Relaxed structures from a DFT study of interstitial Na at the coherent twin boundary on (111) in Ge (Fd-3m)

They can include metastable forms, forms that only their symmetry keeps from distorting, and reference structures, such as a clean host or a free molecule. Many lattices were held, and may come from another functional. Learned potentials proposed many of the starting structures, and made any amorphous part.

A periodic cell with the fault and a point defect at one site (240 Ge and 1 Na atoms, charge +1), relaxed in r2SCAN:
241
Lattice="12.0491 -6.9566 0 0 13.9131 0 0 0 32.8123" pbc="T T T"
Ge 6.028 3.477 2.296
Ge 6.027 -3.478 2.438
Ge 10.043 -3.479 2.438
Ge 0.001 -0.001 2.438
Ge 4.015 -0.022 2.431
Ge 8.04 -0.021 2.432
Ge 1.992 3.483 2.432
Ge 10.063 3.484 2.432
Ge 0.005 6.955 2.438
Ge 4.005 6.969 2.432
Ge 8.051 6.97 2.431
Ge 2.011 10.434 2.437
Ge 3.982 2.295 3.234
Ge 8.074 2.296 3.234
Ge 6.029 5.84 3.234
Ge 8.036 -4.629 3.26
Ge 12.045 -4.642 3.261
Ge 6.028 -1.162 3.264
Ge 10.053 -1.164 3.261
Ge 2.01 5.797 3.264
Ge 10.046 5.798 3.264
Ge 0.011 9.271 3.261
Ge 4.019 9.283 3.26
Ge 2.003 12.748 3.261
Na 6.028 3.478 4.908
Ge 8.051 -4.619 5.717
Ge 12.026 -4.635 5.717
Ge 6.027 -1.181 5.72
Ge 10.052 -1.185 5.717
Ge 1.994 5.805 5.72
Ge 10.059 5.806 5.72
Ge 0.027 9.279 5.717
Ge 4.002 9.294 5.716
Ge 2.001 12.728 5.717
Ge 3.896 2.246 5.77
Ge 8.158 2.246 5.77
Ge 6.026 5.938 5.77
Ge 4.013 -2.313 6.559
Ge 8.042 -2.313 6.559
Ge 1.918 1.105 6.592
Ge 6.028 1.117 6.58
Ge 10.138 1.104 6.592
Ge 0.005 4.628 6.559
Ge 3.983 4.657 6.58
Ge 8.071 4.657 6.58
Ge 2.019 8.117 6.559
Ge 10.035 8.117 6.559
Ge 6.027 8.223 6.591
Ge 0 11.585 6.559
Ge 10.04 -5.797 9.037
Ge 4.016 -2.317 9.037
Ge 8.035 -2.318 9.037
Ge 0.003 4.635 9.038
Ge 2.012 8.116 9.037
Ge 0 11.592 9.037
Ge 1.998 1.152 9.064
Ge 6.026 1.152 9.052
Ge 10.054 1.152 9.063
Ge 4.011 4.641 9.052
Ge 8.04 4.641 9.052
Ge 6.026 8.129 9.063
Ge 8.04 -4.633 9.868
Ge 12.041 -4.636 9.868
Ge 6.025 -1.167 9.865
Ge 10.043 -1.169 9.868
Ge 4.014 2.316 9.858
Ge 8.036 2.316 9.858
Ge 2.003 5.8 9.866
Ge 6.025 5.799 9.858
Ge 10.047 5.8 9.866
Ge 0.009 9.277 9.868
Ge 4.011 9.28 9.868
Ge 2.007 12.744 9.868
Ge 8.036 -4.635 12.321
Ge 12.047 -4.636 12.322
Ge 6.025 -1.162 12.319
Ge 10.043 -1.162 12.321
Ge 4.015 2.318 12.314
Ge 8.036 2.318 12.314
Ge 2.007 5.799 12.319
Ge 6.025 5.8 12.315
Ge 10.044 5.799 12.319
Ge 0.004 9.277 12.321
Ge 4.015 9.278 12.321
Ge 2.008 12.751 12.321
Ge 6.025 -3.479 13.135
Ge 10.041 -3.478 13.14
Ge 0.001 0.001 13.135
Ge 4.016 -0.001 13.131
Ge 8.033 -0.001 13.131
Ge 2.007 3.479 13.131
Ge 6.025 3.478 13.126
Ge 10.042 3.478 13.131
Ge -0.001 6.957 13.135
Ge 4.016 6.957 13.131
Ge 8.034 6.957 13.131
Ge 2.009 10.435 13.14
Ge 6.025 -3.478 15.591
Ge 10.041 -3.478 15.594
Ge 0.001 0.001 15.591
Ge 4.016 0.001 15.588
Ge 8.033 0.001 15.588
Ge 2.009 3.479 15.588
Ge 6.025 3.479 15.584
Ge 10.041 3.479 15.588
Ge 0 6.957 15.591
Ge 4.017 6.957 15.588
Ge 8.033 6.957 15.588
Ge 2.008 10.436 15.594
Ge 10.04 -5.798 16.405
Ge 4.016 -2.318 16.405
Ge 8.032 -2.318 16.405
Ge 2.008 1.16 16.404
Ge 6.024 1.16 16.402
Ge 10.04 1.16 16.404
Ge 0 4.638 16.405
Ge 4.016 4.638 16.402
Ge 8.032 4.638 16.402
Ge 12.048 4.638 16.405
Ge 2.008 8.116 16.405
Ge 6.024 8.116 16.404
Ge 10.041 -5.797 18.861
Ge 4.017 -2.318 18.861
Ge 8.032 -2.318 18.861
Ge 2.009 1.16 18.861
Ge 6.025 1.16 18.859
Ge 10.04 1.16 18.861
Ge 0.001 4.638 18.861
Ge 4.017 4.638 18.859
Ge 8.032 4.638 18.859
Ge 2.009 8.116 18.861
Ge 6.025 8.116 18.861
Ge -0.001 11.595 18.861
Ge 8.032 -4.638 19.674
Ge 2.008 -1.16 19.674
Ge 6.024 -1.159 19.675
Ge 10.04 -1.159 19.674
Ge -0.001 2.319 19.674
Ge 4.016 2.319 19.675
Ge 8.032 2.319 19.674
Ge 2.008 5.797 19.675
Ge 6.024 5.797 19.674
Ge 10.04 5.797 19.675
Ge -0.001 9.275 19.674
Ge 4.016 9.275 19.674
Ge 8.034 -4.637 22.128
Ge 2.009 -1.159 22.128
Ge 6.025 -1.159 22.129
Ge 10.042 -1.159 22.128
Ge 0.001 2.32 22.128
Ge 4.017 2.319 22.129
Ge 8.033 2.319 22.128
Ge 2.009 5.798 22.129
Ge 6.025 5.797 22.128
Ge 10.042 5.797 22.129
Ge 0.001 9.276 22.128
Ge 4.017 9.276 22.128
Ge 6.025 -3.479 22.945
Ge 10.041 -3.478 22.946
Ge 0.001 0 22.945
Ge 4.016 0 22.946
Ge 8.033 0 22.946
Ge 2.008 3.478 22.946
Ge 6.025 3.478 22.947
Ge 10.041 3.478 22.946
Ge 0 6.957 22.945
Ge 4.017 6.957 22.946
Ge 8.033 6.957 22.946
Ge 2.008 10.435 22.946
Ge 10.042 -3.478 25.423
Ge 0.003 0.001 25.421
Ge 4.017 0 25.423
Ge 8.033 -0.001 25.423
Ge 12.048 0.001 25.421
Ge 2.009 3.479 25.423
Ge 6.025 3.478 25.424
Ge 10.042 3.478 25.422
Ge 4.016 6.957 25.422
Ge 8.034 6.957 25.423
Ge 2.009 10.435 25.423
Ge 6.025 10.433 25.421
Ge 8.035 -4.638 26.241
Ge 2.01 -1.159 26.241
Ge 6.026 -1.161 26.237
Ge 10.042 -1.159 26.241
Ge 0.002 2.32 26.241
Ge 4.017 2.319 26.241
Ge 8.035 2.319 26.24
Ge 2.007 5.799 26.237
Ge 6.026 5.799 26.241
Ge 10.045 5.799 26.237
Ge 0.001 9.276 26.241
Ge 4.018 9.276 26.241
Ge 8.035 -4.639 28.696
Ge 2.01 -1.16 28.696
Ge 6.026 -1.167 28.69
Ge 10.041 -1.16 28.696
Ge 0.001 2.32 28.695
Ge 4.016 2.317 28.695
Ge 8.036 2.317 28.695
Ge 2.003 5.8 28.69
Ge 6.026 5.799 28.695
Ge 10.048 5.8 28.689
Ge 0.001 9.276 28.696
Ge 4.017 9.274 28.695
Ge 10.044 -5.796 29.511
Ge 4.018 -2.32 29.511
Ge 8.035 -2.32 29.511
Ge 2.009 1.159 29.512
Ge 6.027 1.152 29.498
Ge 10.044 1.159 29.512
Ge 0 4.638 29.511
Ge 4.012 4.642 29.498
Ge 8.041 4.641 29.497
Ge 2.009 8.117 29.511
Ge 6.026 8.117 29.512
Ge 0.004 11.595 29.511
Ge 10.047 -5.796 31.968
Ge 8.035 -2.324 31.968
Ge 12.047 -2.318 31.968
Ge 6.027 1.133 31.952
Ge 2.008 1.158 31.969
Ge 10.046 1.157 31.97
Ge 3.996 4.65 31.953
Ge 8.058 4.65 31.952
Ge 2.007 8.118 31.968
Ge 6.027 8.118 31.97
Ge 0.006 11.596 31.968
Ge 4.018 11.59 31.968
Ge 6.028 3.478 32.679
Ge 6.027 -3.477 32.791
Ge 10.044 -3.479 32.791
Ge 0.002 0 32.792
Ge 4.014 -0.005 32.786
Ge 8.041 -0.006 32.786
Ge 2.004 3.477 32.786
Ge 10.051 3.476 32.786
Ge 0.004 6.956 32.792
Ge 4.017 6.964 32.786
Ge 8.038 6.963 32.786
Ge 2.011 10.435 32.791

A periodic cell with the fault and a point defect at one site (240 Ge and 1 Na atoms, charge +1), relaxed in r2SCAN:
241
Lattice="12.0491 -6.9566 0 0 13.9131 0 0 0 32.8123" pbc="T T T"
Na 2.019 1.164 1.633
Ge 10.028 -3.468 2.449
Ge 8.061 0.005 2.445
Ge 12.037 0.02 2.445
Ge 6.044 3.488 2.448
Ge 10.036 3.456 2.445
Ge 4.036 6.978 2.446
Ge 8.013 6.961 2.445
Ge 2.011 10.417 2.449
Ge 6.038 10.412 2.445
Ge 4.143 -0.07 2.503
Ge 2.011 3.621 2.503
Ge 11.936 6.889 2.502
Ge 12.019 -4.615 3.307
Ge 6.123 -1.212 3.317
Ge 10.054 -1.157 3.282
Ge 4.057 2.341 3.307
Ge 8.035 2.312 3.283
Ge 12.048 2.326 3.283
Ge 9.956 5.746 3.316
Ge 6.021 5.8 3.283
Ge 2.013 5.907 3.317
Ge 4.027 9.284 3.283
Ge 8.04 9.268 3.283
Ge 2.014 12.714 3.306
Ge 8.034 -4.639 5.738
Ge 10.045 -1.158 5.738
Ge 8.039 2.317 5.738
Ge 6.028 5.799 5.738
Ge 0.002 9.273 5.738
Ge 4.022 9.273 5.738
Ge 12.048 -4.636 5.756
Ge 6.038 -1.165 5.765
Ge 4.024 2.321 5.756
Ge 2.012 5.808 5.766
Ge 10.036 5.791 5.765
Ge 2.011 12.747 5.755
Ge 10.039 -5.797 6.567
Ge 4.024 -2.325 6.567
Ge 8.048 -2.325 6.573
Ge 2.012 1.159 6.561
Ge 6.036 1.16 6.567
Ge 10.046 1.159 6.563
Ge 0.001 4.643 6.567
Ge 4.025 4.643 6.568
Ge 8.028 4.632 6.572
Ge 2.013 8.128 6.573
Ge 6.029 8.116 6.563
Ge 0.002 11.588 6.568
Ge 10.043 -5.798 9.045
Ge 4.022 -2.321 9.044
Ge 8.041 -2.322 9.048
Ge 2.012 1.158 9.04
Ge 6.03 1.158 9.045
Ge 10.045 1.159 9.041
Ge 0.004 4.639 9.045
Ge 4.02 4.638 9.045
Ge 8.033 4.635 9.048
Ge 2.011 8.12 9.049
Ge 6.028 8.115 9.042
Ge 0.002 11.593 9.045
Ge 2.011 -1.161 9.861
Ge 6.029 -1.162 9.862
Ge 10.045 -1.159 9.864
Ge 0.003 2.318 9.86
Ge 4.019 2.317 9.86
Ge 8.036 2.316 9.864
Ge 2.011 5.798 9.862
Ge 6.026 5.797 9.864
Ge 10.041 5.795 9.862
Ge 0.001 9.275 9.865
Ge 4.02 9.275 9.865
Ge 8.034 9.273 9.864
Ge 8.035 -4.639 12.318
Ge 2.011 -1.16 12.315
Ge 6.027 -1.16 12.316
Ge 10.044 -1.159 12.318
Ge 0.002 2.318 12.315
Ge 4.018 2.318 12.315
Ge 8.035 2.318 12.318
Ge 2.011 5.797 12.316
Ge 6.026 5.797 12.318
Ge 10.043 5.796 12.316
Ge 0.001 9.275 12.318
Ge 4.02 9.275 12.318
Ge 6.026 -3.479 13.131
Ge 10.043 -3.479 13.129
Ge 0.002 -0.001 13.129
Ge 4.018 -0.001 13.129
Ge 8.034 -0.001 13.131
Ge 2.01 3.477 13.129
Ge 6.026 3.477 13.129
Ge 10.042 3.478 13.131
Ge 0.002 6.956 13.131
Ge 4.017 6.956 13.131
Ge 8.034 6.955 13.131
Ge 2.01 10.434 13.13
Ge 6.025 -3.478 15.587
Ge 10.041 -3.479 15.586
Ge 0 -0.001 15.586
Ge 4.016 -0.001 15.586
Ge 8.033 -0.001 15.587
Ge 2.008 3.478 15.586
Ge 6.024 3.478 15.586
Ge 10.041 3.478 15.587
Ge 0.001 6.956 15.587
Ge 4.016 6.956 15.587
Ge 8.033 6.956 15.587
Ge 2.008 10.434 15.587
Ge 10.04 -5.798 16.401
Ge 8.032 -2.32 16.401
Ge 2.007 1.158 16.401
Ge 6.023 1.158 16.401
Ge 10.04 1.158 16.4
Ge -0.001 4.636 16.401
Ge 4.015 4.636 16.401
Ge 8.032 4.636 16.401
Ge 2.007 8.115 16.401
Ge 6.024 8.115 16.4
Ge -0.001 11.593 16.401
Ge 4.015 11.593 16.401
Ge 8.031 -2.319 18.858
Ge 12.047 -2.319 18.858
Ge 2.006 1.159 18.857
Ge 6.022 1.159 18.858
Ge 10.039 1.159 18.856
Ge 4.014 4.637 18.858
Ge 8.03 4.637 18.857
Ge 12.047 4.637 18.858
Ge 2.006 8.116 18.858
Ge 6.022 8.115 18.856
Ge 10.039 8.116 18.857
Ge 4.014 11.594 18.858
Ge 12.046 -4.639 19.672
Ge 6.022 -1.16 19.671
Ge 10.038 -1.16 19.67
Ge 4.013 2.318 19.671
Ge 8.03 2.318 19.67
Ge 12.045 2.318 19.67
Ge 2.005 5.796 19.671
Ge 6.021 5.797 19.67
Ge 10.037 5.796 19.67
Ge 4.014 9.274 19.67
Ge 8.029 9.274 19.67
Ge 2.005 12.753 19.672
Ge 12.046 -4.637 22.126
Ge 6.022 -1.159 22.125
Ge 10.038 -1.158 22.124
Ge 4.014 2.32 22.126
Ge 8.032 2.319 22.124
Ge 12.046 2.318 22.124
Ge 2.006 5.798 22.125
Ge 6.023 5.799 22.124
Ge 10.038 5.797 22.124
Ge 4.015 9.275 22.124
Ge 8.029 9.276 22.123
Ge 2.006 12.754 22.126
Ge 10.035 -3.477 22.939
Ge 4.013 0 22.943
Ge 8.029 0.001 22.944
Ge 12.046 -0.001 22.944
Ge 2.005 3.479 22.943
Ge 6.024 3.479 22.939
Ge 10.039 3.478 22.944
Ge 4.014 6.956 22.944
Ge 8.03 6.957 22.944
Ge 12.045 6.956 22.943
Ge 2.005 10.432 22.939
Ge 6.021 10.435 22.944
Ge 10.032 -3.474 25.415
Ge 4.015 -0.001 25.421
Ge 8.029 0.002 25.421
Ge 12.046 0 25.421
Ge 2.005 3.481 25.421
Ge 6.028 3.482 25.415
Ge 10.04 3.478 25.421
Ge 4.014 6.956 25.421
Ge 8.03 6.958 25.421
Ge 12.044 6.956 25.421
Ge 2.006 10.428 25.415
Ge 6.021 10.435 25.421
Ge 8.029 -4.636 26.241
Ge 12.04 -4.633 26.228
Ge 6.024 -1.159 26.242
Ge 10.038 -1.157 26.241
Ge 4.021 2.324 26.228
Ge 8.033 2.321 26.241
Ge 12.047 2.318 26.241
Ge 2.006 5.799 26.242
Ge 6.024 5.799 26.241
Ge 10.037 5.797 26.242
Ge 4.015 9.274 26.241
Ge 2.006 12.747 26.228
Ge 8.027 -4.635 28.696
Ge 12.025 -4.624 28.68
Ge 6.026 -1.161 28.697
Ge 10.036 -1.156 28.695
Ge 4.037 2.332 28.68
Ge 8.035 2.321 28.695
Ge 12.048 2.315 28.696
Ge 2.007 5.801 28.697
Ge 6.026 5.8 28.695
Ge 10.037 5.796 28.697
Ge 4.015 9.271 28.695
Ge 2.007 12.728 28.68
Ge 2.007 1.16 29.405
Ge 8.033 -2.318 29.517
Ge 12.046 -2.31 29.511
Ge 6.031 1.158 29.512
Ge 10.04 1.161 29.517
Ge 4.018 4.646 29.512
Ge 8.031 4.638 29.517
Ge 12.043 4.634 29.512
Ge 2.008 8.118 29.518
Ge 6.024 8.117 29.517
Ge 10.033 8.115 29.512
Ge 4.021 11.589 29.512
Ge 2.01 1.16 31.834
Ge 8.036 -2.319 31.976
Ge 12.035 -2.304 31.969
Ge 6.045 1.165 31.97
Ge 10.043 1.161 31.976
Ge 8.032 4.638 31.976
Ge 12.046 4.62 31.97
Ge 4.032 4.652 31.969
Ge 2.01 8.119 31.976
Ge 6.026 8.116 31.976
Ge 10.023 8.122 31.97
Ge 4.022 11.574 31.97
Ge 6.035 -3.482 32.799
Ge 10.042 -3.476 32.802
Ge 4.056 -0.021 32.774
Ge 8.043 -0.003 32.799
Ge 2.009 3.523 32.774
Ge 6.028 3.48 32.801
Ge 10.036 3.476 32.799
Ge 12.015 6.937 32.774
Ge 0.003 6.967 32.799
Ge 4.019 6.966 32.799
Ge 8.028 6.953 32.799
Ge 2.01 10.435 32.802

A periodic cell with the fault and a point defect at one site (240 Ge and 1 Na atoms, charge +1), relaxed in r2SCAN:
241
Lattice="12.0491 -6.9566 0 0 13.9131 0 0 0 32.8123" pbc="T T T"
Ge 6.029 -3.48 2.437
Ge 10.043 -3.482 2.437
Ge 4.024 -0.004 2.437
Ge 8.028 0.003 2.428
Ge 2.013 3.476 2.438
Ge 6.031 3.474 2.436
Ge 10.046 3.476 2.437
Ge 0.005 6.957 2.437
Ge 4.021 6.957 2.437
Ge 8.046 6.96 2.428
Ge 2.013 10.422 2.428
Ge 0.002 13.91 2.436
Ge 10.037 -1.156 3.232
Ge 6.038 5.8 3.231
Ge 2.013 12.741 3.231
Ge 8.037 -4.638 3.256
Ge 6.029 -1.163 3.256
Ge 0.006 2.317 3.253
Ge 4.02 2.317 3.252
Ge 8.039 2.318 3.256
Ge 2.013 5.794 3.253
Ge 10.046 5.794 3.256
Ge 0.003 9.274 3.256
Ge 4.023 9.273 3.256
Ge 8.039 -4.636 5.711
Ge 12.038 -4.65 5.71
Ge 6.021 -1.162 5.711
Ge 9.976 -1.124 5.681
Ge 4.033 2.306 5.709
Ge 8.032 2.321 5.711
Ge 2.01 5.81 5.711
Ge 6.094 5.832 5.681
Ge 10.05 5.794 5.711
Ge 0.001 9.265 5.711
Ge 4.023 9.266 5.711
Ge 2.011 12.671 5.681
Ge 8.019 -2.324 6.545
Ge 11.961 -2.269 6.507
Ge 2.012 1.05 6.506
Ge 6.036 1.152 6.545
Ge 10.037 1.173 6.545
Ge 8.053 4.633 6.545
Ge 12.042 4.62 6.545
Ge 4.109 4.686 6.507
Ge 2.012 8.122 6.546
Ge 6.035 8.128 6.545
Ge 10.037 8.108 6.545
Ge 4.03 11.577 6.545
Na 2.009 3.471 7.774
Ge 8.018 -2.325 9.024
Ge 6.035 1.151 9.023
Ge 10.037 1.171 9.023
Ge 8.053 4.632 9.023
Ge 12.042 4.619 9.023
Ge 2.012 8.122 9.022
Ge 6.034 8.127 9.023
Ge 10.037 8.108 9.022
Ge 4.03 11.576 9.024
Ge 11.962 -2.271 9.059
Ge 2.011 1.05 9.058
Ge 4.107 4.685 9.058
Ge 8.039 -4.637 9.857
Ge 12.038 -4.65 9.856
Ge 6.02 -1.163 9.857
Ge 9.977 -1.125 9.886
Ge 4.031 2.307 9.855
Ge 8.031 2.32 9.857
Ge 2.01 5.809 9.856
Ge 6.092 5.83 9.886
Ge 10.049 5.794 9.857
Ge -0.001 9.265 9.857
Ge 4.021 9.265 9.857
Ge 2.01 12.672 9.887
Ge 8.035 -4.64 12.312
Ge 6.028 -1.164 12.313
Ge 10.036 -1.158 12.336
Ge 0.004 2.316 12.313
Ge 4.018 2.316 12.313
Ge 8.037 2.317 12.312
Ge 2.011 5.792 12.313
Ge 6.036 5.798 12.336
Ge 10.044 5.793 12.312
Ge 0.001 9.273 12.312
Ge 4.021 9.272 12.313
Ge 2.011 12.741 12.336
Ge 10.041 -3.483 13.131
Ge 4.021 -0.005 13.131
Ge 8.027 0.002 13.139
Ge 2.011 3.475 13.129
Ge 6.029 3.472 13.13
Ge 10.043 3.475 13.131
Ge 0.004 6.956 13.131
Ge 4.018 6.955 13.131
Ge 8.044 6.958 13.139
Ge 2.011 10.421 13.139
Ge 6.027 10.431 13.131
Ge 0 13.909 13.131
Ge 6.028 -3.48 15.589
Ge 10.045 -3.481 15.589
Ge 0.003 -0.001 15.589
Ge 4.019 -0.001 15.589
Ge 8.032 0 15.595
Ge 2.011 3.476 15.588
Ge 6.027 3.476 15.589
Ge 10.044 3.476 15.588
Ge 0.004 6.954 15.589
Ge 4.019 6.954 15.589
Ge 8.039 6.956 15.594
Ge 2.011 10.429 15.595
Ge 10.046 -5.798 16.409
Ge 4.019 -2.321 16.405
Ge 8.035 -2.321 16.405
Ge 2.011 1.157 16.405
Ge 6.025 1.158 16.409
Ge 10.044 1.157 16.405
Ge 0.003 4.635 16.404
Ge 4.019 4.635 16.404
Ge 8.036 4.635 16.405
Ge 2.011 8.111 16.409
Ge 6.027 8.114 16.405
Ge 0.003 11.592 16.405
Ge 10.046 -5.798 18.865
Ge 4.021 -2.32 18.862
Ge 8.037 -2.32 18.862
Ge 2.012 1.159 18.863
Ge 6.027 1.159 18.866
Ge 10.045 1.158 18.862
Ge 0.004 4.636 18.862
Ge 4.02 4.637 18.862
Ge 8.036 4.636 18.862
Ge 2.012 8.114 18.865
Ge 6.028 8.115 18.862
Ge 0.004 11.594 18.862
Ge 8.036 -4.639 19.678
Ge 2.012 -1.161 19.677
Ge 6.028 -1.161 19.678
Ge 10.045 -1.161 19.677
Ge 0.004 2.318 19.678
Ge 4.019 2.318 19.679
Ge 8.037 2.317 19.678
Ge 2.012 5.795 19.678
Ge 6.028 5.796 19.677
Ge 10.044 5.795 19.677
Ge 0.003 9.274 19.678
Ge 4.02 9.274 19.678
Ge 8.038 -4.638 22.132
Ge 2.014 -1.16 22.132
Ge 6.03 -1.16 22.133
Ge 10.047 -1.16 22.132
Ge 0.006 2.319 22.133
Ge 4.022 2.319 22.133
Ge 8.039 2.318 22.132
Ge 2.014 5.796 22.133
Ge 6.03 5.797 22.132
Ge 10.046 5.796 22.132
Ge 0.006 9.275 22.132
Ge 4.022 9.275 22.132
Ge 6.03 -3.479 22.951
Ge 10.046 -3.479 22.951
Ge 0.005 -0.001 22.95
Ge 4.021 -0.001 22.951
Ge 8.038 -0.001 22.951
Ge 2.013 3.478 22.951
Ge 6.03 3.477 22.95
Ge 10.046 3.478 22.951
Ge 0.005 6.956 22.95
Ge 4.021 6.956 22.951
Ge 8.037 6.956 22.951
Ge 2.013 10.434 22.951
Ge 6.03 -3.479 25.428
Ge 10.046 -3.479 25.429
Ge 0.005 -0.001 25.428
Ge 4.022 -0.001 25.429
Ge 8.038 -0.001 25.429
Ge 2.014 3.478 25.428
Ge 6.03 3.478 25.428
Ge 10.046 3.478 25.428
Ge 0.005 6.956 25.428
Ge 4.022 6.956 25.428
Ge 8.038 6.956 25.428
Ge 2.013 10.435 25.429
Ge 8.039 -4.638 26.247
Ge 2.014 -1.159 26.248
Ge 6.031 -1.16 26.248
Ge 10.047 -1.16 26.247
Ge 0.007 2.319 26.246
Ge 4.022 2.319 26.246
Ge 8.039 2.319 26.247
Ge 2.014 5.797 26.246
Ge 6.031 5.797 26.247
Ge 10.047 5.797 26.247
Ge 0.006 9.275 26.247
Ge 4.022 9.276 26.247
Ge 8.038 -4.639 28.702
Ge 2.014 -1.161 28.702
Ge 6.03 -1.161 28.702
Ge 10.046 -1.161 28.702
Ge 0.006 2.318 28.7
Ge 4.021 2.318 28.701
Ge 8.038 2.318 28.702
Ge 2.013 5.795 28.701
Ge 6.03 5.796 28.702
Ge 10.046 5.796 28.701
Ge 0.005 9.274 28.702
Ge 4.022 9.274 28.702
Ge 10.048 -5.797 29.514
Ge 4.022 -2.32 29.518
Ge 8.039 -2.32 29.517
Ge 2.014 1.159 29.517
Ge 6.03 1.159 29.514
Ge 10.047 1.158 29.517
Ge 0.006 4.636 29.517
Ge 4.022 4.637 29.517
Ge 8.039 4.637 29.517
Ge 2.014 8.114 29.514
Ge 6.03 8.115 29.517
Ge 0.006 11.593 29.517
Ge 10.049 -5.797 31.97
Ge 4.022 -2.321 31.975
Ge 8.038 -2.321 31.975
Ge 2.014 1.158 31.975
Ge 6.028 1.159 31.97
Ge 10.046 1.158 31.975
Ge 0.005 4.636 31.975
Ge 4.022 4.636 31.975
Ge 8.039 4.636 31.974
Ge 2.014 8.112 31.97
Ge 6.03 8.114 31.975
Ge 0.005 11.592 31.975
Ge 6.031 -3.48 32.792
Ge 10.048 -3.48 32.791
Ge 0.006 -0.001 32.79
Ge 4.022 -0.001 32.79
Ge 8.035 0.001 32.785
Ge 2.015 3.477 32.791
Ge 6.031 3.477 32.79
Ge 10.047 3.477 32.791
Ge 0.006 6.955 32.79
Ge 4.022 6.955 32.791
Ge 8.043 6.957 32.785
Ge 2.014 10.429 32.785
